Relaxed structures: I-42m Zr3GeO8(001) on P-3m1 MgI2(0001)

3 cells of Zr3GeO8(001) on 5 of MgI2(0001), with [1-10] along [1-100]; the film is strained by +1.6% and −2.2% in the plane and +0.4% along its normal. The learned potential PET-MAD placed the film on the substrate, for up to three pairs of terminations. DFT then relaxed up to 6 Å on each side of the interface, with the rest of the substrate held and the rest of the film rigid, and the same atoms of each slab alone.

The interface (12 Ge, 30 I, 15 Mg, 96 O and 36 Zr atoms), relaxed in r2SCAN+rVV10:
189
Lattice="0 7.1972 0 -10.3883 -3.5986 0 0 0 53.76" pbc="T T F"
I -8.313 -2.403 6.839
I -6.236 1.196 6.839
I -2.08 1.196 6.839
I -4.158 4.794 6.839
I -0.003 4.794 6.839
Mg -8.316 -0.006 8.493
Mg -4.16 -0.006 8.493
Mg -6.238 3.593 8.493
Mg -2.083 3.593 8.493
Mg -0.005 7.192 8.493
I -6.238 -1.204 10.154
I -8.316 2.395 10.154
I -4.16 2.395 10.154
I -0.005 2.395 10.154
I -2.083 5.993 10.154
I -8.311 -2.399 13.674
I -6.233 1.199 13.674
I -2.078 1.199 13.674
I -4.155 4.798 13.674
I 0 4.798 13.674
Mg -8.311 0 15.34
Mg -4.155 0 15.34
Mg 0 0 15.34
Mg -6.233 3.599 15.34
Mg -2.078 3.599 15.34
I -6.233 -1.2 17.005
I -8.311 2.399 17.005
I -4.155 2.399 17.005
I 0 2.399 17.005
I -2.078 5.998 17.005
I -8.339 -2.416 20.508
I -6.24 1.167 20.515
I -2.082 1.181 20.508
I -4.184 4.769 20.511
I -0.021 4.771 20.522
Mg -8.329 -0.033 22.189
Mg -4.17 -0.028 22.173
Mg -6.255 3.574 22.171
Mg -2.098 3.567 22.188
Mg -0.019 7.18 22.181
I -8.316 2.366 23.815
I -4.146 2.35 23.845
I -2.117 5.967 23.821
I -6.277 -1.25 23.855
I -0.014 2.383 23.878
O -8.462 0.517 26.693
O -5.239 0.546 26.692
O -1.537 0.556 26.693
O -5 4.15 26.693
O -1.776 4.119 26.692
O -8.702 4.16 26.694
Ge -10.313 -3.056 27.436
Ge -6.85 0.536 27.436
Ge -3.388 4.136 27.436
Zr -10.313 0.53 27.632
Zr -3.387 0.548 27.633
Zr -6.851 4.15 27.633
O -10.316 -1.509 28.379
O -6.845 -1.012 28.377
O -6.858 2.095 28.359
O -10.312 2.581 28.357
O -3.394 2.586 28.373
O -3.384 5.693 28.362
O -8.969 0.528 29.307
O -4.732 0.533 29.305
O -2.042 0.53 29.308
O -8.196 4.131 29.305
O -5.506 4.13 29.307
O -1.27 4.128 29.305
Zr -8.595 -1.261 30.175
Zr -5.097 -1.258 30.168
Zr -8.558 2.337 30.165
Zr -5.129 2.341 30.171
Zr -1.632 2.336 30.17
Zr -1.669 5.935 30.169
O -10.309 -1.79 31.108
O -6.844 -0.998 31.138
O -6.846 1.806 31.1
O -10.306 2.603 31.13
O -3.38 2.601 31.137
O -3.385 5.406 31.101
O -8.831 0.365 31.909
O -4.857 0.372 31.906
O -1.906 0.363 31.909
O -8.32 3.971 31.906
O -5.369 3.961 31.909
O -1.395 3.973 31.906
Zr -10.307 -3.204 32.815
Zr -6.844 0.394 32.815
Zr -3.381 3.993 32.815
Ge -10.308 0.394 32.869
Ge -3.382 0.394 32.869
Ge -6.845 3.993 32.869
O -6.841 -1.662 33.769
O -10.319 -1.148 33.768
O -3.393 -1.148 33.768
O -10.303 1.937 33.769
O -3.378 1.937 33.769
O -6.856 2.45 33.768
O -8.214 0.388 34.501
O -5.482 0.4 34.5
O -1.288 0.389 34.501
O -8.944 3.998 34.5
O -4.751 3.987 34.501
O -2.019 3.999 34.5
Zr -8.576 -1.405 35.435
Zr -5.113 -1.404 35.423
Zr -8.576 2.195 35.423
Zr -5.113 2.194 35.435
Zr -1.651 2.195 35.423
Zr -1.65 5.793 35.435
O -6.839 -1.798 36.412
O -10.314 -1.01 36.411
O -3.388 -1.01 36.411
O -10.302 1.801 36.412
O -3.377 1.801 36.412
O -6.851 2.589 36.411
O -8.312 0.386 37.136
O -5.378 0.406 37.136
O -1.387 0.386 37.136
O -8.841 4.005 37.136
O -4.849 3.985 37.136
O -1.915 4.005 37.136
Ge -10.308 -3.204 38.119
Zr -10.307 0.394 38.065
Ge -6.845 0.394 38.119
Zr -3.381 0.394 38.065
Zr -6.844 3.993 38.065
Ge -3.382 3.993 38.119
O -10.303 -1.662 39.019
O -6.856 -1.148 39.017
O -6.841 1.937 39.019
O -10.319 2.45 39.017
O -3.393 2.45 39.017
O -3.378 5.535 39.019
O -8.944 0.4 39.75
O -2.019 0.4 39.75
O -5.482 3.998 39.75
O -4.751 0.388 39.751
O -8.214 3.987 39.751
O -1.288 3.987 39.751
Zr -8.576 -1.404 40.673
Zr -5.113 -1.405 40.685
Zr -8.576 2.194 40.685
Zr -5.113 2.195 40.673
Zr -1.65 2.194 40.685
Zr -1.651 5.794 40.673
O -10.302 -1.798 41.662
O -6.851 -1.01 41.661
O -6.839 1.801 41.662
O -10.314 2.589 41.661
O -3.388 2.589 41.661
O -3.377 5.4 41.662
O -8.822 0.402 42.399
O -4.864 0.389 42.399
O -1.897 0.402 42.399
O -8.327 3.987 42.399
O -5.36 4.001 42.399
O -1.401 3.987 42.399
Zr -10.306 -3.206 43.334
Zr -6.843 0.393 43.334
Zr -3.38 3.991 43.334
Ge -10.306 0.394 43.357
Ge -3.381 0.394 43.357
Ge -6.843 3.992 43.357
O -6.849 -1.653 44.228
O -10.307 -1.156 44.227
O -3.381 -1.156 44.227
O -10.312 1.945 44.228
O -3.387 1.945 44.228
O -6.844 2.443 44.227
O -8.241 0.395 45.059
O -5.453 0.394 45.057
O -1.316 0.395 45.059
O -8.915 3.993 45.057
O -4.778 3.994 45.059
O -1.99 3.993 45.057
Zr -8.578 -1.404 45.926
Zr -5.116 -1.405 45.928
Zr -8.579 2.194 45.928
Zr -5.115 2.194 45.926
Zr -1.653 2.194 45.928
Zr -1.653 5.793 45.926
O -6.848 -1.528 46.922
O -10.31 -1.282 46.921
O -10.31 2.071 46.922
O -3.385 2.071 46.922
O -6.847 2.317 46.921
O -3.384 5.915 46.921

The strained slab of I-42m Zr3GeO8(001) alone (12 Ge, 96 O and 36 Zr atoms), relaxed in r2SCAN+rVV10:
144
Lattice="0 7.1972 0 -10.3883 -3.5986 0 0 0 33.6" pbc="T T F"
O -8.467 0.526 6.684
O -5.238 0.528 6.683
O -1.541 0.527 6.684
O -8.701 4.127 6.684
O -5.004 4.126 6.684
O -1.775 4.126 6.683
Ge -10.315 -3.075 7.425
Ge -6.852 0.524 7.425
Ge -3.389 4.123 7.425
Zr -10.315 0.529 7.631
Zr -3.389 0.529 7.631
Zr -6.852 4.128 7.632
O -10.318 -1.521 8.361
O -6.852 -1.026 8.364
O -6.855 2.078 8.361
O -10.315 2.571 8.364
O -3.389 2.572 8.364
O -3.392 5.676 8.362
O -8.969 0.516 9.307
O -4.733 0.518 9.303
O -2.044 0.516 9.307
O -8.196 4.117 9.303
O -5.506 4.115 9.307
O -1.271 4.117 9.303
Zr -8.589 -1.273 10.17
Zr -5.089 -1.275 10.165
Zr -8.552 2.323 10.165
Zr -5.126 2.326 10.17
Zr -1.626 2.323 10.165
Zr -1.664 5.924 10.17
O -10.304 -1.81 11.101
O -6.838 -1.017 11.134
O -6.841 1.788 11.1
O -10.3 2.582 11.133
O -3.375 2.582 11.133
O -3.379 5.387 11.101
O -8.825 0.342 11.909
O -1.899 0.342 11.909
O -4.851 0.352 11.906
O -8.314 3.95 11.906
O -5.362 3.94 11.909
O -1.389 3.951 11.906
Zr -10.3 -3.226 12.814
Zr -6.838 0.372 12.814
Zr -3.375 3.971 12.814
Ge -10.301 0.373 12.868
Ge -3.376 0.373 12.868
Ge -6.838 3.971 12.868
O -6.834 -1.684 13.768
O -10.312 -1.17 13.767
O -3.387 -1.17 13.767
O -10.297 1.915 13.768
O -3.371 1.915 13.768
O -6.85 2.429 13.767
O -8.207 0.367 14.5
O -5.475 0.378 14.499
O -1.282 0.367 14.5
O -8.938 3.977 14.499
O -4.745 3.965 14.5
O -2.012 3.977 14.499
Zr -8.569 -1.426 15.434
Zr -5.107 -1.425 15.422
Zr -8.57 2.173 15.422
Zr -5.106 2.172 15.434
Zr -1.644 2.173 15.422
Zr -1.644 5.771 15.434
O -6.833 -1.819 16.412
O -10.307 -1.031 16.41
O -3.381 -1.031 16.41
O -10.296 1.779 16.412
O -3.37 1.779 16.412
O -6.844 2.567 16.41
O -8.306 0.364 17.136
O -5.371 0.385 17.136
O -1.38 0.364 17.136
O -8.834 3.983 17.136
O -4.843 3.963 17.136
O -1.908 3.983 17.136
Ge -10.301 -3.226 18.118
Zr -10.3 0.372 18.064
Ge -6.838 0.373 18.118
Zr -3.375 0.372 18.064
Zr -6.838 3.971 18.064
Ge -3.376 3.971 18.118
O -10.297 -1.683 19.018
O -6.85 -1.17 19.017
O -6.834 1.915 19.018
O -10.312 2.429 19.017
O -3.387 2.429 19.017
O -3.371 5.514 19.018
O -8.938 0.378 19.749
O -2.012 0.378 19.749
O -5.475 3.977 19.749
O -4.745 0.367 19.75
O -8.207 3.965 19.75
O -1.282 3.966 19.75
Zr -8.57 -1.425 20.672
Zr -5.106 -1.426 20.684
Zr -8.569 2.172 20.684
Zr -5.107 2.173 20.672
Zr -1.644 2.172 20.684
Zr -1.644 5.772 20.672
O -10.296 -1.819 21.661
O -6.844 -1.031 21.66
O -6.833 1.779 21.661
O -10.307 2.567 21.66
O -3.381 2.567 21.66
O -3.37 5.378 21.661
O -8.816 0.381 22.398
O -4.857 0.367 22.398
O -1.89 0.381 22.398
O -8.32 3.966 22.398
O -5.353 3.979 22.398
O -1.395 3.966 22.398
Zr -10.299 -3.227 23.333
Zr -6.837 0.371 23.333
Zr -3.374 3.97 23.333
Ge -10.3 0.372 23.356
Ge -3.374 0.372 23.356
Ge -6.837 3.971 23.356
O -6.843 -1.675 24.227
O -10.3 -1.178 24.226
O -10.306 1.924 24.227
O -3.38 1.924 24.227
O -6.837 2.421 24.226
O -3.375 6.02 24.226
O -8.235 0.374 25.057
O -5.446 0.372 25.056
O -1.309 0.374 25.057
O -8.909 3.971 25.056
O -4.772 3.972 25.057
O -1.983 3.971 25.056
Zr -8.571 -1.426 25.925
Zr -5.109 -1.427 25.927
Zr -8.572 2.172 25.927
Zr -5.109 2.173 25.925
Zr -1.646 2.172 25.927
Zr -1.646 5.771 25.925
O -6.841 -1.549 26.921
O -10.303 -1.303 26.921
O -10.304 2.049 26.921
O -3.378 2.049 26.921
O -6.84 2.295 26.921
O -3.377 5.894 26.921

The interface (12 Ge, 30 I, 15 Mg, 96 O and 36 Zr atoms), relaxed in r2SCAN+rVV10:
189
Lattice="0 7.1972 0 -10.3883 -3.5986 0 0 0 53.76" pbc="T T F"
I -8.313 -2.403 6.835
I -6.236 1.196 6.835
I -2.08 1.196 6.835
I -4.158 4.794 6.835
I -0.003 4.794 6.835
Mg -8.316 -0.006 8.489
Mg -4.16 -0.006 8.489
Mg -6.238 3.593 8.489
Mg -2.083 3.593 8.489
Mg -0.005 7.192 8.489
I -6.238 -1.204 10.15
I -8.316 2.395 10.15
I -4.16 2.395 10.15
I -0.005 2.395 10.15
I -2.083 5.993 10.15
I -8.311 -2.399 13.67
I -6.233 1.199 13.67
I -2.078 1.199 13.67
I -4.155 4.798 13.67
I 0 4.798 13.67
Mg -8.311 0 15.335
Mg -4.155 0 15.335
Mg 0 0 15.335
Mg -6.233 3.599 15.335
Mg -2.078 3.599 15.335
I -6.233 -1.2 17.001
I -8.311 2.399 17.001
I -4.155 2.399 17.001
I 0 2.399 17.001
I -2.078 5.998 17.001
I -8.366 -2.432 20.497
I -6.268 1.156 20.53
I -2.15 1.156 20.527
I -4.208 4.747 20.528
I -0.043 4.771 20.487
Mg -8.381 -0.033 22.166
Mg -4.207 -0.046 22.221
Mg -6.291 3.547 22.187
Mg -2.131 3.556 22.174
Mg -0.038 7.159 22.165
I -6.302 -1.28 23.816
I -8.348 2.364 23.836
I -0.081 2.376 23.811
I -2.107 5.923 23.818
I -4.215 2.341 23.917
O -9.451 -2.399 26.725
O -6.056 0.316 26.692
O -2.717 0.264 26.692
O -9.745 1.208 26.72
O -2.198 3.823 26.784
O -6.548 3.873 26.776
Zr -6.263 -1.503 27.619
Zr -9.752 -0.598 27.612
Zr -2.656 2.012 27.631
Zr -6.129 2.06 27.633
Zr -9.441 2.999 27.62
Zr -2.501 5.649 27.616
O -4.384 5.491 28.348
O -7.943 -0.74 28.511
O -4.386 2.691 28.46
O -0.851 6.448 28.53
O -7.864 2.069 28.613
O -0.924 2.055 28.619
O -5.875 0.597 29.38
O -2.913 0.603 29.389
O -6.373 4.357 29.431
O -2.408 4.355 29.439
O -9.299 -3.037 29.459
O -9.877 0.56 29.455
Zr -4.391 4.21 30.232
Zr -7.871 0.624 30.265
Ge -4.396 0.618 30.346
Zr -0.916 0.623 30.272
Ge -7.83 4.226 30.417
Ge -0.951 4.226 30.424
O -7.873 -1.403 31.241
O -4.395 -0.956 31.171
O -4.394 2.194 31.183
O -7.817 2.66 31.249
O -0.909 5.793 31.248
O -0.968 2.659 31.253
O -9.939 -2.967 31.979
O -9.236 0.628 31.974
O -6.458 0.621 31.962
O -2.329 0.617 31.965
O -5.769 4.221 31.965
O -3.018 4.224 31.966
Zr -9.585 -1.176 32.907
Zr -6.123 -1.174 32.895
Zr -9.586 2.424 32.895
Zr -6.122 2.423 32.907
Zr -2.66 2.424 32.895
Zr -2.66 6.022 32.907
O -7.849 -1.568 33.885
O -4.398 -0.781 33.884
O -4.386 2.03 33.885
O -7.861 2.818 33.884
O -0.935 2.818 33.884
O -0.923 5.629 33.885
O -9.85 -2.963 34.609
O -9.322 0.615 34.609
O -6.387 0.636 34.609
O -2.396 0.615 34.609
O -5.859 4.214 34.609
O -2.925 4.234 34.609
Zr -4.391 0.623 35.538
Zr -7.854 4.222 35.538
Zr -0.928 4.222 35.538
Ge -7.854 0.624 35.591
Ge -0.929 0.624 35.591
Ge -4.392 4.222 35.591
O -4.388 -1.433 36.492
O -7.866 -0.919 36.49
O -7.85 2.166 36.492
O -0.925 2.166 36.492
O -4.403 2.679 36.49
O -0.94 6.278 36.49
O -9.223 -2.981 37.224
O -9.954 0.629 37.222
O -5.761 0.618 37.224
O -3.029 0.629 37.222
O -6.491 4.228 37.222
O -2.298 4.216 37.224
Zr -9.586 -1.174 38.145
Zr -6.123 2.424 38.145
Zr -2.66 6.023 38.145
Zr -6.122 -1.175 38.157
Zr -9.585 2.423 38.157
Zr -2.66 2.423 38.157
O -7.861 -0.781 39.133
O -7.849 2.03 39.135
O -0.923 2.03 39.135
O -4.398 2.818 39.133
O -4.386 5.629 39.135
O -0.935 6.417 39.133
O -9.322 -2.983 39.859
O -9.85 0.636 39.859
O -5.859 0.615 39.859
O -2.925 0.636 39.859
O -6.387 4.234 39.859
O -2.396 4.214 39.859
Zr -7.854 0.623 40.787
Ge -4.392 0.624 40.841
Zr -0.928 0.623 40.787
Ge -7.854 4.222 40.841
Zr -4.391 4.222 40.787
Ge -0.929 4.222 40.841
O -7.85 -1.433 41.741
O -4.403 -0.919 41.74
O -4.388 2.166 41.741
O -7.866 2.679 41.74
O -0.94 2.679 41.74
O -0.925 5.765 41.741
O -9.963 -2.972 42.5
O -9.215 0.621 42.499
O -6.5 0.627 42.5
O -2.289 0.621 42.499
O -5.752 4.22 42.499
O -3.037 4.225 42.5
Zr -9.587 -1.175 43.413
Zr -6.124 -1.175 43.41
Zr -9.587 2.423 43.41
Zr -6.124 2.423 43.413
Zr -2.662 2.423 43.41
Zr -2.661 6.022 43.413
O -7.856 -1.596 44.337
O -4.394 -0.75 44.334
O -4.393 2.003 44.337
O -7.856 2.849 44.334
O -0.931 2.849 44.334
O -0.93 5.602 44.337
O -9.827 -2.969 45.256
O -9.346 0.628 45.255
O -6.364 0.63 45.256
O -2.42 0.628 45.255
O -5.883 4.227 45.255
O -2.901 4.228 45.256
Zr -4.392 0.626 46.007
Zr -7.855 4.225 46.007
Zr -0.929 4.225 46.007
Ge -7.856 0.627 46.254
Ge -0.93 0.627 46.254
Ge -4.393 4.226 46.254
O -4.394 -1.306 46.933
O -7.855 -1.038 46.933
O -7.857 2.293 46.933
O -0.931 2.293 46.933
O -4.392 2.561 46.933
O -0.929 6.16 46.933

The strained slab of I-42m Zr3GeO8(001) alone (12 Ge, 96 O and 36 Zr atoms), relaxed in r2SCAN+rVV10:
144
Lattice="0 7.1972 0 -10.3883 -3.5986 0 0 0 33.6" pbc="T T F"
O -2.613 1.439 6.697
O -9.606 3.828 6.66
O -6.108 3.829 6.66
O -2.71 5.037 6.697
O -5.268 0.214 6.939
O -0.056 3.812 6.939
Zr -9.664 -1.645 7.638
Zr -6.049 -1.644 7.638
Zr -2.977 -0.378 7.559
Zr -2.347 3.22 7.559
Zr -9.823 2.083 7.679
Zr -5.891 2.084 7.679
O -7.856 -0.959 8.26
O -7.857 1.832 8.27
O -4.229 2.895 8.511
O -1.095 6.493 8.512
O -0.922 2.066 8.737
O -4.402 5.664 8.737
O -9.329 -3.075 9.341
O -6.383 4.121 9.34
O -2.989 0.584 9.483
O -9.822 0.794 9.487
O -5.89 0.795 9.487
O -2.334 4.182 9.484
Zr -7.856 0.633 10.241
Zr -0.976 0.614 10.274
Ge -7.856 4.191 10.328
Zr -4.348 4.213 10.274
Ge -4.431 0.617 10.471
Ge -0.892 4.215 10.471
O -7.853 -1.403 11.11
O -7.858 2.627 11.17
O -4.433 -0.94 11.307
O -4.382 2.189 11.283
O -0.891 2.659 11.308
O -0.94 5.787 11.283
O -9.889 -2.98 11.959
O -9.216 0.614 11.993
O -6.494 0.618 11.994
O -2.308 0.622 11.994
O -5.821 4.213 11.958
O -3.015 4.225 11.994
Zr -9.584 -1.181 12.925
Zr -6.122 -1.179 12.913
Zr -9.585 2.419 12.913
Zr -6.121 2.418 12.925
Zr -2.659 2.419 12.913
Zr -2.658 6.017 12.925
O -7.848 -1.573 13.903
O -4.396 -0.786 13.901
O -4.385 2.025 13.903
O -7.859 2.813 13.901
O -0.934 2.813 13.901
O -0.922 5.624 13.903
O -9.849 -2.968 14.627
O -9.321 0.61 14.627
O -6.386 0.631 14.627
O -2.395 0.61 14.627
O -5.858 4.209 14.627
O -2.923 4.229 14.627
Ge -7.853 0.619 15.609
Zr -4.39 0.618 15.555
Ge -0.928 0.619 15.609
Zr -7.853 4.217 15.555
Ge -4.39 4.217 15.609
Zr -0.927 4.217 15.555
O -4.386 -1.438 16.509
O -7.865 -0.924 16.508
O -7.849 2.161 16.509
O -0.923 2.161 16.509
O -4.402 2.675 16.508
O -0.939 6.273 16.508
O -9.222 -2.986 17.241
O -9.953 0.624 17.24
O -5.759 0.613 17.241
O -3.027 0.624 17.24
O -6.49 4.223 17.24
O -2.297 4.211 17.241
Zr -9.585 -1.179 18.163
Zr -6.121 -1.181 18.175
Zr -9.584 2.418 18.175
Zr -6.122 2.419 18.163
Zr -2.658 2.418 18.175
Zr -2.659 6.018 18.163
O -7.859 -0.786 19.151
O -7.848 2.025 19.152
O -0.922 2.025 19.152
O -4.396 2.813 19.151
O -4.385 5.624 19.152
O -0.934 6.412 19.151
O -9.321 -2.988 19.876
O -9.849 0.631 19.876
O -5.858 0.61 19.876
O -2.923 0.631 19.876
O -6.386 4.229 19.876
O -2.395 4.209 19.876
Zr -7.853 0.618 20.805
Zr -0.927 0.618 20.805
Zr -4.39 4.217 20.805
Ge -4.39 0.619 20.859
Ge -7.853 4.217 20.859
Ge -0.928 4.217 20.859
O -7.849 -1.438 21.759
O -4.402 -0.924 21.757
O -4.386 2.161 21.759
O -7.865 2.675 21.757
O -0.939 2.674 21.757
O -0.923 5.76 21.759
O -9.961 -2.977 22.517
O -9.213 0.616 22.517
O -6.498 0.622 22.517
O -2.288 0.617 22.517
O -5.751 4.215 22.517
O -3.036 4.22 22.517
Zr -9.585 -1.18 23.431
Zr -6.123 -1.181 23.427
Zr -9.586 2.418 23.427
Zr -6.123 2.418 23.431
Zr -2.66 2.418 23.427
Zr -2.66 6.017 23.431
O -7.854 -1.601 24.355
O -4.392 -0.755 24.352
O -4.392 1.998 24.355
O -7.855 2.844 24.352
O -0.93 2.844 24.352
O -0.929 5.597 24.355
O -9.825 -2.974 25.274
O -9.345 0.623 25.273
O -6.363 0.625 25.274
O -2.419 0.623 25.273
O -5.882 4.222 25.273
O -2.9 4.223 25.274
Zr -4.391 0.621 26.025
Zr -7.854 4.22 26.025
Zr -0.928 4.22 26.025
Ge -7.854 0.622 26.272
Ge -0.929 0.622 26.272
Ge -4.391 4.221 26.272
O -4.393 -1.311 26.951
O -7.854 -1.043 26.95
O -7.856 2.288 26.951
O -0.93 2.288 26.951
O -4.391 2.556 26.95
O -0.928 6.155 26.95
